Relaxed surfaces of CrFeGaO4 (P4122)

Miller indices refer to the conventional cell with roughly a = 5.9 Å, c = 8.4 Å. A slab's termination, or an adsorbate's site, needn't be the most stable one. Unless it was free, the lattice is the bulk crystal's, which may come from another functional.

A (110) slab with O2H added as an adsorbate (8 Cr, 8 Fe, 8 Ga, 1 H and 34 O atoms, net moment 1 μB), relaxed in r2SCAN+U with the first 15 atoms held:
59
Lattice="8.2609 0 0 0 8.4065 0 0 0 22.7892" pbc="T T F"
Ga 3.166 0.026 5.668
O 1.91 1.167 6.905
O 4.194 7.25 6.911
O 6.318 0.971 7.028
O 4.045 3.264 7.023
O 2.13 5.131 7.027
O 8.194 7.45 6.974
Fe 0.007 1.044 7.056
Cr 2.069 3.171 7.134
Cr 4.108 5.236 7.134
Fe 6.246 7.384 7.128
O 0.13 2.954 7.175
O 6.017 5.458 7.173
Ga 5.211 2.158 7.969
Ga 0.986 6.264 7.966
Fe 2.096 1.003 9.066
O 4.152 1.097 9.123
Cr 8.247 3.128 9.08
O 1.994 3.164 9.054
O 6.272 3.261 9.061
O 4.178 5.242 9.063
O 8.187 5.159 9.112
Cr 6.19 5.252 9.095
O 2.023 7.303 9.149
O 6.192 7.281 9.108
Fe 4.064 7.393 9.057
O 0.017 1.142 9.174
Ga 7.237 0.001 10.16
Ga 3.074 4.212 10.172
O 0.004 3.194 11.117
O 6.239 5.316 11.075
O 2.135 0.937 11.203
O 6.129 1.043 11.22
Cr 4.119 1.066 11.181
O 4.137 3.078 11.165
Fe 6.19 3.182 11.223
O 2.012 5.323 11.22
O 0.057 7.294 11.215
Cr 2.077 7.338 11.216
O 4.06 7.472 11.195
Fe 8.223 5.191 11.262
Ga 1.064 2.059 12.28
Ga 5.178 6.392 12.269
Cr 6.21 1.06 13.143
O 4.299 1.273 13.106
O 1.886 7.144 13.122
Cr 8.236 7.392 13.147
O 8.188 0.941 13.2
Fe 4.081 3.208 13.249
O 2.125 3.251 13.153
O 4.22 5.152 13.158
O 8.163 5.39 13.168
O 6.278 7.513 13.239
O 6.146 3.031 13.349
Fe 2.131 5.214 13.292
Ga 7.021 4.394 14.562
O 2.215 5.074 15.107
O 3.307 4.213 15.462
H 4.023 4.86 15.591

A (110) slab with O2H added as an adsorbate (8 Cr, 8 Fe, 8 Ga, 1 H and 34 O atoms, net moment 3 μB), relaxed in r2SCAN+U with the first 15 atoms held:
59
Lattice="8.2609 0 0 0 8.4065 0 0 0 22.7892" pbc="T T F"
Ga 3.166 0.026 5.668
O 1.91 1.167 6.905
O 4.194 7.25 6.911
O 6.318 0.971 7.028
O 4.045 3.264 7.023
O 2.13 5.131 7.027
O 8.194 7.45 6.974
Fe 0.007 1.044 7.056
Cr 2.069 3.171 7.134
Cr 4.108 5.236 7.134
Fe 6.246 7.384 7.128
O 0.13 2.954 7.175
O 6.017 5.458 7.173
Ga 5.211 2.158 7.969
Ga 0.986 6.264 7.966
O 1.992 3.165 9.05
Fe 2.093 1.009 9.069
O 4.151 1.094 9.117
Cr 8.249 3.126 9.081
O 6.272 3.261 9.066
O 4.181 5.244 9.06
O 8.183 5.159 9.112
Cr 6.188 5.254 9.103
O 2.025 7.311 9.135
O 6.193 7.279 9.109
Fe 4.066 7.394 9.055
O 0.015 1.143 9.173
Ga 7.237 0 10.162
Ga 3.067 4.222 10.161
O 4.131 3.071 11.136
O 0.028 3.197 11.126
O 6.234 5.31 11.106
O 2.136 0.951 11.21
O 6.128 1.042 11.217
Cr 4.119 1.055 11.172
Fe 6.208 3.176 11.219
Fe 8.239 5.191 11.246
O 2.008 5.334 11.194
O 0.061 7.295 11.209
Cr 2.082 7.347 11.196
O 4.062 7.464 11.193
Ga 1.088 2.08 12.316
Ga 5.141 6.372 12.305
Cr 6.203 1.054 13.14
O 4.293 1.264 13.092
O 4.086 5.146 13.141
O 1.91 7.179 13.092
Cr 8.249 7.395 13.142
O 8.188 0.947 13.202
Fe 4.081 3.219 13.165
O 2.138 3.274 13.226
O 0.008 5.391 13.16
O 6.278 7.495 13.236
O 6.134 3.038 13.329
Fe 2.077 5.275 13.3
Ga 7.2 4.258 14.606
O 1.989 5.389 15.068
H 2.859 7.06 15.143
O 3.033 6.213 15.589

A (110) slab with O2H added as an adsorbate (8 Cr, 8 Fe, 8 Ga, 1 H and 34 O atoms, net moment 1 μB), relaxed in r2SCAN+U with the first 15 atoms held:
59
Lattice="8.2609 0 0 0 8.4065 0 0 0 22.7892" pbc="T T F"
Ga 3.166 0.026 5.668
O 1.91 1.167 6.905
O 4.194 7.25 6.911
O 6.318 0.971 7.028
O 4.045 3.264 7.023
O 2.13 5.131 7.027
O 8.194 7.45 6.974
Fe 0.007 1.044 7.056
Cr 2.069 3.171 7.134
Cr 4.108 5.236 7.134
Fe 6.246 7.384 7.128
O 0.13 2.954 7.175
O 6.017 5.458 7.173
Ga 5.211 2.158 7.969
Ga 0.986 6.264 7.966
O 1.994 3.164 9.049
Fe 2.093 1.007 9.071
O 4.152 1.09 9.118
Cr 8.253 3.128 9.084
O 6.274 3.258 9.065
O 4.181 5.243 9.059
O 8.186 5.158 9.113
Cr 6.19 5.254 9.099
O 2.024 7.308 9.146
O 6.191 7.28 9.107
Fe 4.065 7.389 9.061
O 0.017 1.143 9.17
Ga 7.239 0 10.155
Ga 3.061 4.227 10.161
O 4.127 3.071 11.135
O 0.04 3.194 11.132
O 6.228 5.307 11.086
O 2.136 0.952 11.211
Cr 4.119 1.047 11.17
O 6.128 1.041 11.209
Fe 6.216 3.176 11.208
O 2.015 5.333 11.21
O 0.055 7.301 11.211
Cr 2.076 7.345 11.211
O 4.058 7.453 11.206
Fe 8.239 5.189 11.268
Ga 1.097 2.078 12.33
Ga 5.157 6.358 12.302
Cr 6.206 1.05 13.132
O 4.294 1.254 13.093
O 1.874 7.207 13.114
Cr 8.219 7.404 13.143
O 8.184 0.952 13.209
Fe 4.102 3.199 13.153
O 4.2 5.116 13.222
O 8.161 5.403 13.161
O 6.263 7.506 13.241
O 6.145 3.021 13.314
O 2.15 3.26 13.261
Fe 2.102 5.283 13.379
Ga 7.055 4.34 14.572
O 1.94 5.497 15.218
H 2.808 7.119 15.531
O 3.017 6.196 15.754

A (110) slab with O2H added as an adsorbate (8 Cr, 8 Fe, 8 Ga, 1 H and 34 O atoms, net moment 1 μB), relaxed in r2SCAN+U with the first 15 atoms held:
59
Lattice="8.2609 0 0 0 8.4065 0 0 0 22.7892" pbc="T T F"
Ga 3.166 0.026 5.668
O 1.91 1.167 6.905
O 4.194 7.25 6.911
O 6.318 0.971 7.028
O 4.045 3.264 7.023
O 2.13 5.131 7.027
O 8.194 7.45 6.974
Fe 0.007 1.044 7.056
Cr 2.069 3.171 7.134
Cr 4.108 5.236 7.134
Fe 6.246 7.384 7.128
O 0.13 2.954 7.175
O 6.017 5.458 7.173
Ga 5.211 2.158 7.969
Ga 0.986 6.264 7.966
O 1.994 3.166 9.049
Fe 2.094 1.008 9.071
O 4.152 1.091 9.118
Cr 8.253 3.129 9.084
O 6.274 3.259 9.065
O 4.181 5.243 9.059
O 8.185 5.159 9.115
Cr 6.189 5.254 9.099
O 2.024 7.308 9.144
O 6.19 7.28 9.107
Fe 4.064 7.39 9.06
O 0.017 1.145 9.172
Ga 7.238 0.001 10.154
Ga 3.061 4.228 10.162
O 4.127 3.071 11.135
O 0.041 3.197 11.133
O 6.23 5.307 11.086
O 2.136 0.953 11.211
Cr 4.119 1.049 11.171
O 6.128 1.041 11.211
Fe 6.216 3.175 11.208
O 2.014 5.336 11.209
O 0.054 7.3 11.211
Cr 2.074 7.348 11.208
O 4.058 7.454 11.206
Fe 8.235 5.191 11.268
Ga 1.098 2.079 12.329
Ga 5.159 6.358 12.3
Cr 6.206 1.054 13.134
O 4.294 1.256 13.094
O 1.867 7.211 13.111
Cr 8.212 7.408 13.141
O 8.184 0.956 13.21
Fe 4.105 3.203 13.153
O 4.192 5.119 13.209
O 8.157 5.408 13.166
O 6.259 7.508 13.241
O 6.148 3.025 13.312
O 2.15 3.261 13.262
Fe 2.102 5.284 13.366
Ga 7.121 4.301 14.586
O 1.981 5.528 15.193
H 2.768 7.213 15.291
O 3.008 6.343 15.661

A (110) slab with O2H added as an adsorbate (8 Cr, 8 Fe, 8 Ga, 1 H and 34 O atoms, net moment 1 μB), relaxed in r2SCAN+U with the first 15 atoms held:
59
Lattice="8.2609 0 0 0 8.4065 0 0 0 22.7892" pbc="T T F"
Ga 3.166 0.026 5.668
O 1.91 1.167 6.905
O 4.194 7.25 6.911
O 6.318 0.971 7.028
O 4.045 3.264 7.023
O 2.13 5.131 7.027
O 8.194 7.45 6.974
Fe 0.007 1.044 7.056
Cr 2.069 3.171 7.134
Cr 4.108 5.236 7.134
Fe 6.246 7.384 7.128
O 0.13 2.954 7.175
O 6.017 5.458 7.173
Ga 5.211 2.158 7.969
Ga 0.986 6.264 7.966
Fe 4.063 7.394 9.049
Fe 2.095 1.009 9.059
O 4.154 1.097 9.12
Cr 8.245 3.128 9.077
O 1.993 3.16 9.052
O 6.272 3.262 9.06
O 4.185 5.241 9.062
O 8.183 5.159 9.112
Cr 6.191 5.252 9.1
O 2.02 7.319 9.137
O 6.191 7.279 9.108
O 0.012 1.144 9.173
Ga 7.233 0.001 10.156
Ga 3.074 4.211 10.175
O 8.253 3.196 11.115
O 6.258 5.317 11.102
O 2.132 0.938 11.194
O 6.126 1.042 11.219
Cr 4.115 1.072 11.173
O 4.137 3.074 11.164
Fe 6.178 3.184 11.223
O 1.999 5.347 11.151
O 0.056 7.293 11.211
Cr 2.075 7.335 11.193
O 4.056 7.477 11.181
Fe 0.004 5.183 11.257
Ga 1.065 2.062 12.269
Ga 5.16 6.39 12.255
Cr 6.2 1.055 13.137
O 4.293 1.258 13.103
O 2.11 3.271 13.123
O 4.109 5.167 13.085
O 1.881 7.178 13.124
Cr 8.24 7.408 13.135
O 8.177 0.948 13.191
O 0.025 5.383 13.201
O 6.275 7.498 13.232
Fe 4.055 3.181 13.291
O 6.136 3.04 13.36
Fe 2.152 5.274 13.465
Ga 7.086 4.329 14.566
O 2.509 4.869 15.319
O 3.52 3.824 15.355
H 4.263 4.311 15.747

A (110) slab with O2H added as an adsorbate (8 Cr, 8 Fe, 8 Ga, 1 H and 34 O atoms, net moment 3 μB), relaxed in r2SCAN+U with the first 15 atoms held:
59
Lattice="8.2609 0 0 0 8.4065 0 0 0 22.7892" pbc="T T F"
Ga 3.166 0.026 5.668
O 1.91 1.167 6.905
O 4.194 7.25 6.911
O 6.318 0.971 7.028
O 4.045 3.264 7.023
O 2.13 5.131 7.027
O 8.194 7.45 6.974
Fe 0.007 1.044 7.056
Cr 2.069 3.171 7.134
Cr 4.108 5.236 7.134
Fe 6.246 7.384 7.128
O 0.13 2.954 7.175
O 6.017 5.458 7.173
Ga 5.211 2.158 7.969
Ga 0.986 6.264 7.966
O 8.176 5.144 9.047
Fe 2.091 1.002 9.057
O 4.156 1.094 9.124
Cr 8.256 3.135 9.085
O 2.002 3.155 9.057
O 6.263 3.246 9.125
O 4.194 5.237 9.057
Cr 6.202 5.258 9.091
O 2.021 7.315 9.136
O 6.191 7.279 9.121
Fe 4.059 7.388 9.051
O 0.009 1.143 9.15
Ga 7.237 0.019 10.153
Ga 3.092 4.207 10.175
O 8.195 3.096 11.104
O 6.2 5.216 11.112
O 2.13 0.924 11.192
Cr 4.105 1.06 11.176
O 6.119 1.107 11.204
O 4.181 3.061 11.153
Fe 6.211 3.217 11.25
Fe 0.032 5.218 11.231
O 2.051 5.334 11.171
Cr 2.066 7.32 11.193
O 0.044 7.355 11.224
O 4.057 7.464 11.185
Ga 1.021 2.014 12.26
Ga 5.119 6.343 12.262
Cr 6.191 1.003 13.129
O 4.288 1.24 13.114
O 2.088 3.229 13.082
O 4.096 5.126 13.129
O 1.875 7.158 13.118
Cr 8.233 7.361 13.142
O 8.154 0.915 13.228
O 6.132 3.025 13.187
O 6.251 7.465 13.198
Fe 4.005 3.155 13.302
Fe 2.094 5.24 13.449
O 0.006 5.372 13.365
Ga 7.132 4.316 14.58
O 3.485 3.762 15.347
O 2.452 4.786 15.305
H 4.221 4.265 15.732

A (110) slab with OH added as an adsorbate (8 Cr, 8 Fe, 8 Ga, 1 H and 33 O atoms, net moment 1 μB), relaxed in r2SCAN+U with the first 15 atoms held:
58
Lattice="8.2609 0 0 0 8.4065 0 0 0 22.7892" pbc="T T F"
Ga 3.166 0.026 5.668
O 1.91 1.167 6.905
O 4.194 7.25 6.911
O 6.318 0.971 7.028
O 4.045 3.264 7.023
O 2.13 5.131 7.027
O 8.194 7.45 6.974
Fe 0.007 1.044 7.056
Cr 2.069 3.171 7.134
Cr 4.108 5.236 7.134
Fe 6.246 7.384 7.128
O 0.13 2.954 7.175
O 6.017 5.458 7.173
Ga 5.211 2.158 7.969
Ga 0.986 6.264 7.966
O 1.991 3.146 9.042
Fe 2.084 1.003 9.064
O 4.148 1.1 9.119
Cr 8.246 3.122 9.085
O 6.267 3.262 9.072
O 4.191 5.242 9.053
O 8.173 5.157 9.104
Cr 6.186 5.256 9.105
O 2.025 7.325 9.121
O 6.192 7.278 9.114
Fe 4.066 7.395 9.052
O 0.006 1.142 9.18
Ga 3.073 4.206 10.123
Ga 7.258 8.386 10.189
O 0.037 3.226 11.128
O 2.007 5.346 11.081
O 6.218 5.303 11.144
O 2.139 0.958 11.213
Cr 4.122 1.048 11.162
O 6.125 1.041 11.215
O 4.125 3.08 11.151
Fe 6.226 3.17 11.221
Fe 8.234 5.256 11.217
O 0.068 7.275 11.215
Cr 2.062 7.346 11.194
O 4.053 7.458 11.186
Ga 1.081 2.086 12.311
Ga 5.113 6.383 12.318
Cr 6.219 1.023 13.139
O 4.295 1.247 13.09
O 1.974 7.141 13.078
O 8.172 0.974 13.172
Fe 4.089 3.165 13.16
O 4 5.177 13.213
O 0.17 5.309 13.18
Fe 2.081 5.263 13.228
O 6.259 7.475 13.244
O 6.111 3.049 13.34
O 2.141 3.263 13.292
Cr 0.007 7.382 13.365
Ga 7.23 4.196 14.612
O 0.085 7.302 15.21
H 7.486 7.165 15.622

A (110) slab with OH added as an adsorbate (8 Cr, 8 Fe, 8 Ga, 1 H and 33 O atoms, net moment 1 μB), relaxed in r2SCAN+U with the first 15 atoms held:
58
Lattice="8.2609 0 0 0 8.4065 0 0 0 22.7892" pbc="T T F"
Ga 3.166 0.026 5.668
O 1.91 1.167 6.905
O 4.194 7.25 6.911
O 6.318 0.971 7.028
O 4.045 3.264 7.023
O 2.13 5.131 7.027
O 8.194 7.45 6.974
Fe 0.007 1.044 7.056
Cr 2.069 3.171 7.134
Cr 4.108 5.236 7.134
Fe 6.246 7.384 7.128
O 0.13 2.954 7.175
O 6.017 5.458 7.173
Ga 5.211 2.158 7.969
Ga 0.986 6.264 7.966
O 1.992 3.149 9.043
Fe 2.086 1.007 9.07
O 4.146 1.1 9.122
Cr 8.246 3.123 9.083
O 6.268 3.263 9.07
O 4.19 5.246 9.052
O 8.173 5.157 9.099
Cr 6.187 5.257 9.103
O 2.024 7.324 9.133
O 6.194 7.279 9.113
Fe 4.07 7.398 9.053
O 0.011 1.143 9.182
Ga 3.077 4.208 10.122
Ga 7.26 8.386 10.189
O 4.128 3.079 11.144
O 0.034 3.223 11.123
O 2.002 5.341 11.082
O 6.215 5.305 11.13
O 2.139 0.952 11.229
Cr 4.12 1.047 11.17
O 6.125 1.039 11.214
Fe 6.226 3.17 11.212
Fe 8.229 5.253 11.219
O 0.07 7.276 11.217
Cr 2.062 7.333 11.187
O 4.048 7.454 11.194
Ga 1.07 2.09 12.308
Ga 5.115 6.375 12.318
Cr 6.22 1.029 13.139
O 4.292 1.259 13.093
O 1.959 7.066 13.103
O 8.176 0.97 13.174
Fe 4.117 3.184 13.152
Fe 2.062 5.245 13.234
O 4.041 5.165 13.227
O 0.096 5.308 13.174
O 6.255 7.48 13.239
O 6.121 3.045 13.323
O 2.136 3.316 13.254
Cr 8.248 7.367 13.363
Ga 7.22 4.246 14.618
O 0.056 7.278 15.207
H 7.451 7.182 15.617

A (110) slab with OH added as an adsorbate (8 Cr, 8 Fe, 8 Ga, 1 H and 33 O atoms, net moment 1 μB), relaxed in r2SCAN+U with the first 15 atoms held:
58
Lattice="8.2609 0 0 0 8.4065 0 0 0 22.7892" pbc="T T F"
Ga 3.166 0.026 5.668
O 1.91 1.167 6.905
O 4.194 7.25 6.911
O 6.318 0.971 7.028
O 4.045 3.264 7.023
O 2.13 5.131 7.027
O 8.194 7.45 6.974
Fe 0.007 1.044 7.056
Cr 2.069 3.171 7.134
Cr 4.108 5.236 7.134
Fe 6.246 7.384 7.128
O 0.13 2.954 7.175
O 6.017 5.458 7.173
Ga 5.211 2.158 7.969
Ga 0.986 6.264 7.966
O 1.992 3.162 9.046
Fe 2.086 1.009 9.065
O 4.147 1.097 9.118
Cr 8.25 3.128 9.087
O 6.27 3.262 9.068
O 4.185 5.242 9.056
O 8.18 5.159 9.112
Cr 6.187 5.256 9.1
O 2.029 7.313 9.131
O 6.191 7.278 9.111
Fe 4.071 7.394 9.056
O 0.013 1.145 9.18
Ga 3.078 4.205 10.135
Ga 7.26 8.387 10.182
O 4.132 3.073 11.147
O 0.045 3.225 11.127
O 6.202 5.301 11.121
O 2.14 0.963 11.209
Cr 4.124 1.042 11.164
O 6.127 1.035 11.211
Fe 6.233 3.163 11.21
O 2.03 5.337 11.162
Fe 8.192 5.255 11.243
O 0.065 7.275 11.209
Cr 2.055 7.364 11.183
O 4.051 7.453 11.196
Ga 1.083 2.081 12.319
Ga 5.131 6.38 12.322
Cr 6.228 1.02 13.137
O 4.299 1.238 13.09
O 1.929 7.156 13.098
O 8.175 0.972 13.177
Fe 4.128 3.153 13.157
O 4.085 5.15 13.236
O 0.073 5.308 13.167
Fe 2.117 5.277 13.205
O 6.259 7.481 13.248
O 6.131 3.034 13.32
O 2.156 3.273 13.264
Cr 0.002 7.382 13.367
Ga 7.253 4.203 14.595
O 0.095 7.278 15.211
H 7.502 7.135 15.63

A (110) slab with OH added as an adsorbate (8 Cr, 8 Fe, 8 Ga, 1 H and 33 O atoms, net moment 1 μB), relaxed in r2SCAN+U with the first 15 atoms held:
58
Lattice="8.2609 0 0 0 8.4065 0 0 0 22.7892" pbc="T T F"
Ga 3.166 0.026 5.668
O 1.91 1.167 6.905
O 4.194 7.25 6.911
O 6.318 0.971 7.028
O 4.045 3.264 7.023
O 2.13 5.131 7.027
O 8.194 7.45 6.974
Fe 0.007 1.044 7.056
Cr 2.069 3.171 7.134
Cr 4.108 5.236 7.134
Fe 6.246 7.384 7.128
O 0.13 2.954 7.175
O 6.017 5.458 7.173
Ga 5.211 2.158 7.969
Ga 0.986 6.264 7.966
O 1.995 3.149 9.046
Fe 2.087 0.999 9.073
O 4.151 1.1 9.129
Cr 8.25 3.116 9.086
O 6.272 3.256 9.069
O 4.185 5.242 9.054
O 8.178 5.152 9.103
Cr 6.183 5.252 9.096
O 2.021 7.316 9.137
O 6.186 7.28 9.113
Fe 4.058 7.394 9.062
O 0.01 1.139 9.176
Ga 3.066 4.217 10.137
Ga 7.253 8.389 10.181
O 0.035 3.204 11.137
O 2.008 5.334 11.141
O 6.221 5.295 11.092
O 2.144 0.96 11.222
Cr 4.127 1.056 11.175
O 6.138 1.061 11.216
O 4.136 3.093 11.158
Fe 6.233 3.187 11.224
Fe 0 5.252 11.194
O 0.055 7.288 11.223
Cr 2.051 7.347 11.229
O 4.047 7.46 11.208
Ga 1.082 2.056 12.341
Ga 5.137 6.37 12.29
Cr 6.233 1.029 13.137
O 4.323 1.286 13.097
O 8.155 5.334 13.123
O 1.875 7.168 13.126
O 8.178 0.94 13.226
Fe 4.072 3.195 13.159
O 6.234 7.508 13.227
O 2.137 3.238 13.302
O 4.254 5.121 13.303
O 6.163 3.051 13.395
Fe 2.121 5.26 13.352
Cr 8.222 7.343 13.358
Ga 7.05 4.453 14.346
O 8.128 6.97 15.193
H 7.311 7.28 15.599

A (110) slab with O added as an adsorbate (8 Cr, 8 Fe, 8 Ga and 33 O atoms, net moment 2 μB), relaxed in r2SCAN+U with the first 15 atoms held:
57
Lattice="8.2609 0 0 0 8.4065 0 0 0 22.7892" pbc="T T F"
Ga 3.166 0.026 5.668
O 1.91 1.167 6.905
O 4.194 7.25 6.911
O 6.318 0.971 7.028
O 4.045 3.264 7.023
O 2.13 5.131 7.027
O 8.194 7.45 6.974
Fe 0.007 1.044 7.056
Cr 2.069 3.171 7.134
Cr 4.108 5.236 7.134
Fe 6.246 7.384 7.128
O 0.13 2.954 7.175
O 6.017 5.458 7.173
Ga 5.211 2.158 7.969
Ga 0.986 6.264 7.966
O 1.994 3.155 9.046
Fe 2.089 1.004 9.052
O 4.151 1.096 9.118
Cr 8.252 3.129 9.091
O 6.273 3.259 9.066
O 4.187 5.237 9.057
Cr 6.19 5.249 9.095
O 8.181 5.155 9.108
O 2.037 7.314 9.13
O 6.175 7.276 9.106
Fe 4.067 7.388 9.067
O 0.012 1.15 9.17
Ga 3.06 4.22 10.141
Ga 7.256 8.385 10.159
O 2.009 5.348 11.147
O 6.227 5.284 11.106
O 0.064 7.269 11.142
O 2.142 0.957 11.182
Cr 4.125 1.04 11.159
O 6.132 1.044 11.194
O 4.125 3.081 11.153
O 0.044 3.22 11.156
Fe 6.233 3.167 11.212
Cr 2.025 7.36 11.191
O 4.046 7.449 11.229
Fe 8.236 5.283 11.251
Ga 1.101 2.053 12.31
Ga 5.163 6.348 12.292
Cr 6.221 1.024 13.11
O 4.318 1.236 13.083
O 1.768 7.308 13.102
O 8.183 0.893 13.161
Fe 4.075 3.168 13.157
O 0.004 5.454 13.202
O 6.352 7.476 13.161
O 6.146 3.017 13.343
O 2.146 3.164 13.33
O 4.146 5.155 13.259
Fe 2.137 5.266 13.299
Cr 0.014 7.404 13.552
Ga 7.181 4.219 14.574
O 8.251 7.36 15.106

A (110) slab with O added as an adsorbate (8 Cr, 8 Fe, 8 Ga and 33 O atoms, net moment 4 μB), relaxed in r2SCAN+U with the first 15 atoms held:
57
Lattice="8.2609 0 0 0 8.4065 0 0 0 22.7892" pbc="T T F"
Ga 3.166 0.026 5.668
O 1.91 1.167 6.905
O 4.194 7.25 6.911
O 6.318 0.971 7.028
O 4.045 3.264 7.023
O 2.13 5.131 7.027
O 8.194 7.45 6.974
Fe 0.007 1.044 7.056
Cr 2.069 3.171 7.134
Cr 4.108 5.236 7.134
Fe 6.246 7.384 7.128
O 0.13 2.954 7.175
O 6.017 5.458 7.173
Ga 5.211 2.158 7.969
Ga 0.986 6.264 7.966
O 4.183 5.244 9.049
Fe 2.084 1.011 9.064
O 4.146 1.101 9.135
Cr 8.25 3.136 9.092
O 1.999 3.16 9.05
O 6.268 3.258 9.072
O 8.172 5.148 9.053
Cr 6.189 5.255 9.104
O 2.035 7.308 9.148
O 6.178 7.286 9.113
Fe 4.074 7.391 9.07
O 0.015 1.147 9.167
Ga 3.099 4.198 10.127
Ga 7.265 8.388 10.174
O 6.113 5.276 11.118
O 2.148 0.951 11.217
Cr 4.131 1.042 11.173
O 6.134 1.049 11.218
O 4.136 3.071 11.178
O 0.049 3.163 11.155
Fe 6.263 3.192 11.223
O 2.09 5.333 11.186
Fe 8.201 5.267 11.213
O 0.062 7.311 11.201
Cr 2.012 7.365 11.176
O 4.033 7.463 11.24
Ga 1.075 2.045 12.303
Ga 5.128 6.345 12.296
Cr 6.235 1.02 13.129
O 4.317 1.239 13.114
Fe 2.085 5.229 13.145
O 1.794 7.172 13.124
O 8.196 0.884 13.207
Fe 4.125 3.159 13.168
O 6.339 7.457 13.189
O 2.13 3.252 13.281
O 4.051 5.171 13.294
O 0.025 5.417 13.338
O 6.138 3.031 13.377
Cr 8.25 7.351 13.573
Ga 7.268 4.192 14.615
O 8.231 7.373 15.129

A (110) slab with O added as an adsorbate (8 Cr, 8 Fe, 8 Ga and 33 O atoms), relaxed in r2SCAN+U with the first 15 atoms held:
57
Lattice="8.2609 0 0 0 8.4065 0 0 0 22.7892" pbc="T T F"
Ga 3.166 0.026 5.668
O 1.91 1.167 6.905
O 4.194 7.25 6.911
O 6.318 0.971 7.028
O 4.045 3.264 7.023
O 2.13 5.131 7.027
O 8.194 7.45 6.974
Fe 0.007 1.044 7.056
Cr 2.069 3.171 7.134
Cr 4.108 5.236 7.134
Fe 6.246 7.384 7.128
O 0.13 2.954 7.175
O 6.017 5.458 7.173
Ga 5.211 2.158 7.969
Ga 0.986 6.264 7.966
Fe 2.121 1.018 9.048
O 0.015 1.138 9.107
O 4.162 1.093 9.128
Cr 8.253 3.147 9.098
O 1.992 3.164 9.05
O 6.273 3.26 9.068
O 4.187 5.241 9.058
O 8.179 5.161 9.112
Cr 6.187 5.252 9.091
O 2.036 7.314 9.135
O 6.178 7.279 9.103
Fe 4.067 7.387 9.063
Ga 3.062 4.226 10.143
Ga 7.258 8.387 10.146
O 4.13 3.084 11.149
O 6.226 5.293 11.09
O 0.069 7.282 11.133
O 2.144 0.954 11.196
Cr 4.131 1.044 11.166
O 6.146 1.05 11.187
O 0.048 3.215 11.158
Fe 6.235 3.177 11.204
O 2.001 5.344 11.151
Fe 8.234 5.291 11.247
Cr 2.027 7.353 11.186
O 4.048 7.45 11.235
Ga 1.106 2.059 12.314
Ga 5.169 6.343 12.291
Cr 6.239 1.04 13.105
O 4.33 1.259 13.088
Fe 4.114 3.199 13.15
O 1.758 7.213 13.106
O 8.203 0.888 13.171
O 8.139 5.468 13.197
O 6.35 7.496 13.151
O 6.171 3.021 13.329
O 2.152 3.227 13.291
O 4.205 5.143 13.283
Fe 2.104 5.243 13.316
Cr 8.241 7.377 13.559
Ga 7.207 4.231 14.563
O 8.231 7.333 15.113

A (110) slab (8 Cr, 8 Fe, 8 Ga and 32 O atoms, net moment 2 μB), relaxed in r2SCAN+U with the first 15 atoms held:
56
Lattice="8.2609 0 0 0 8.4065 0 0 0 22.7892" pbc="T T F"
Ga 3.166 0.026 5.668
O 1.91 1.167 6.905
O 4.194 7.25 6.911
O 6.318 0.971 7.028
O 4.045 3.264 7.023
O 2.13 5.131 7.027
O 8.194 7.45 6.974
Fe 0.007 1.044 7.056
Cr 2.069 3.171 7.134
Cr 4.108 5.236 7.134
Fe 6.246 7.384 7.128
O 0.13 2.954 7.175
O 6.017 5.458 7.173
Ga 5.211 2.158 7.969
Ga 0.986 6.264 7.966
Fe 2.118 1.018 9.047
O 1.988 3.163 9.048
O 0.006 1.135 9.108
O 4.164 1.093 9.122
Cr 8.249 3.146 9.095
O 6.269 3.262 9.075
O 4.188 5.244 9.058
O 8.179 5.167 9.123
Cr 6.189 5.257 9.104
O 2.019 7.321 9.129
O 6.189 7.28 9.107
Fe 4.055 7.388 9.053
Ga 7.234 0.003 10.143
Ga 3.059 4.229 10.138
O 4.118 3.086 11.147
O 0.043 3.197 11.146
O 6.233 5.311 11.12
O 2.005 5.353 11.138
O 2.135 0.967 11.183
Cr 4.12 1.052 11.162
O 6.136 1.052 11.202
Fe 6.212 3.184 11.215
O 0.049 7.311 11.203
Cr 2.073 7.364 11.207
O 4.063 7.459 11.206
Fe 8.25 5.201 11.261
Ga 1.114 2.065 12.337
Ga 5.147 6.372 12.32
Cr 6.203 1.052 13.128
O 4.303 1.258 13.082
O 1.869 7.319 13.104
Cr 8.247 7.439 13.134
O 8.168 0.972 13.21
Fe 4.072 3.19 13.154
O 0.023 5.405 13.187
O 6.267 7.506 13.25
O 6.135 3.044 13.329
O 2.154 3.184 13.338
O 4.143 5.156 13.262
Fe 2.137 5.302 13.316
Ga 7.194 4.231 14.557

A (110) slab with O2H added as an adsorbate (8 Cr, 8 Fe, 8 Ga, 1 H and 34 O atoms, net moment 1 μB), relaxed in r2SCAN+U with the first 15 atoms held:
59
Lattice="8.2609 0 0 0 8.4065 0 0 0 22.7892" pbc="T T F"
Ga 3.166 0.026 5.668
O 1.91 1.167 6.905
O 4.194 7.25 6.911
O 6.318 0.971 7.028
O 4.045 3.264 7.023
O 2.13 5.131 7.027
O 8.194 7.45 6.974
Fe 0.007 1.044 7.056
Cr 2.069 3.171 7.134
Cr 4.108 5.236 7.134
Fe 6.246 7.384 7.128
O 0.13 2.954 7.175
O 6.017 5.458 7.173
Ga 5.211 2.158 7.969
Ga 0.986 6.264 7.966
O 1.993 3.162 9.046
Fe 2.087 1.01 9.062
O 4.149 1.098 9.122
Cr 8.25 3.128 9.086
O 6.269 3.261 9.072
O 4.186 5.242 9.057
O 8.181 5.16 9.116
Cr 6.188 5.254 9.099
O 2.03 7.312 9.133
O 6.19 7.278 9.113
Fe 4.071 7.395 9.053
O 0.015 1.146 9.184
Ga 3.08 4.204 10.134
Ga 7.256 8.389 10.18
O 0.05 3.23 11.133
O 6.205 5.296 11.119
O 2.142 0.963 11.211
Cr 4.127 1.042 11.165
O 6.134 1.042 11.219
O 4.132 3.073 11.151
Fe 6.235 3.163 11.214
O 2.028 5.336 11.161
Fe 8.192 5.256 11.25
O 0.067 7.275 11.202
Cr 2.055 7.364 11.18
O 4.049 7.453 11.192
Ga 1.091 2.089 12.316
Ga 5.132 6.377 12.311
Cr 6.23 1.016 13.149
O 4.305 1.237 13.092
O 1.925 7.157 13.098
O 8.194 0.986 13.206
Fe 4.136 3.154 13.16
O 4.087 5.15 13.225
O 0.067 5.326 13.183
Fe 2.126 5.28 13.198
O 6.267 7.485 13.208
O 6.131 3.036 13.326
O 2.159 3.273 13.278
Cr 0.001 7.398 13.358
Ga 7.273 4.194 14.618
O 8.115 7.402 15.207
H 0.971 0.461 15.638
O 1.064 7.915 15.79
